Relaxed structures: TaMoTe4

Sheets with different numbers of (001) layers were taken from layered TaMoTe4, stacked as in the bulk. Indices refer to the conventional cell of the ordered crystal (Pmn21). Each sheet stands free in vacuum, and its atoms and in-plane lattice relaxed.

TaMoTe4 (Pmn21), relaxed in rVV10 (our DFT code):
{"group": "Pmn2_1", "cell": {"a": 3.593, "b": 6.586, "c": 13.734}, "sites": [["Mo", "2a", 0, 0.5741, 0.4863], ["Ta", "2a", 0, 0.0672, 0.0001], ["Te", "2a", 0, 0.186, 0.3892], ["Te", "2a", 0, 0.3296, 0.8404], ["Te", "2a", 0, 0.6693, 0.0976], ["Te", "2a", 0, 0.8311, 0.6479]]}

TaMoTe4 (Pmn21), relaxed in LDA (SIESTA):
{"group": "Pmn2_1", "cell": {"a": 3.507, "b": 6.407, "c": 13.241}, "sites": [["Mo", "2a", 0, 0.5712, 0.486], ["Ta", "2a", 0, 0.0715, 0.0007], ["Te", "2a", 0, 0.1827, 0.3874], ["Te", "2a", 0, 0.3325, 0.836], ["Te", "2a", 0, 0.6736, 0.0995], ["Te", "2a", 0, 0.8282, 0.6519]]}

A sheet of TaMoTe4 (Pmn21), 1 layer, relaxed in r2SCAN+D3(BJ) (our DFT code):
6
Lattice="3.3465 0 0 0 6.5103 0 0 0 17.2228" pbc="T T F"
Te 1.673 2.084 6.501
Te 0 5.263 7.03
Mo 0 2.781 8.529
Ta 1.673 0.414 8.68
Te 1.673 4.382 10.13
Te 0 1.189 10.751

A sheet of TaMoTe4 (Pmn21), 1 layer, relaxed in rVV10 (our DFT code):
6
Lattice="3.3984 0 0 0 6.5865 0 0 0 17.2228" pbc="T T F"
Te 1.699 2.11 6.461
Te 0 5.331 7.002
Mo 0 2.81 8.527
Ta 1.699 0.423 8.682
Te 1.699 4.431 10.158
Te 0 1.198 10.79

A sheet of TaMoTe4 (Pmn21), 1 layer, relaxed in LDA (SIESTA):
6
Lattice="3.3207 0 0 0 6.4108 0 0 0 17.2228" pbc="T T F"
Te 1.66 2.044 6.479
Te 0 5.184 7.028
Mo 0 2.733 8.525
Ta 1.66 0.416 8.685
Te 1.66 4.317 10.136
Te 0 1.174 10.768

A sheet of TaMoTe4 (Pmn21), 2 layers, relaxed in r2SCAN+D3(BJ) (our DFT code):
12
Lattice="3.4834 0 0 0 6.4886 0 0 0 24.0879" pbc="T T F"
Te 1.742 2.074 6.563
Te 0 5.2 7.144
Mo 0 2.697 8.553
Ta 1.742 0.348 8.717
Te 1.742 4.275 10.048
Te 0 1.036 10.728
Te 0 4.43 13.359
Te 1.742 1.3 14.017
Mo 1.742 3.787 15.342
Ta 0 6.134 15.51
Te 0 2.218 16.912
Te 1.742 5.433 17.537

A sheet of TaMoTe4 (Pmn21), 2 layers, relaxed in rVV10 (our DFT code):
12
Lattice="3.4816 0 0 0 6.5782 0 0 0 24.0879" pbc="T T F"
Te 1.741 1.92 6.381
Te 0 5.119 6.943
Mo 0 2.583 8.422
Ta 1.741 0.198 8.59
Te 1.741 4.184 9.992
Te 0 0.937 10.66
Te 0 4.655 13.435
Te 1.741 1.468 14.071
Mo 1.741 3.995 15.476
Ta 0 6.37 15.641
Te 0 2.397 17.1
Te 1.741 5.643 17.721

A sheet of TaMoTe4 (Pmn21), 2 layers, relaxed in LDA (SIESTA):
12
Lattice="3.4474 0 0 0 6.3969 0 0 0 24.0879" pbc="T T F"
Te 1.724 2.064 6.613
Te 0 5.16 7.208
Mo 0 2.676 8.622
Ta 1.724 0.38 8.798
Te 1.724 4.247 10.125
Te 0 1.046 10.823
Te 0 4.349 13.257
Te 1.724 1.25 13.942
Mo 1.724 3.714 15.265
Ta 0 6.007 15.443
Te 0 2.16 16.85
Te 1.724 5.325 17.486
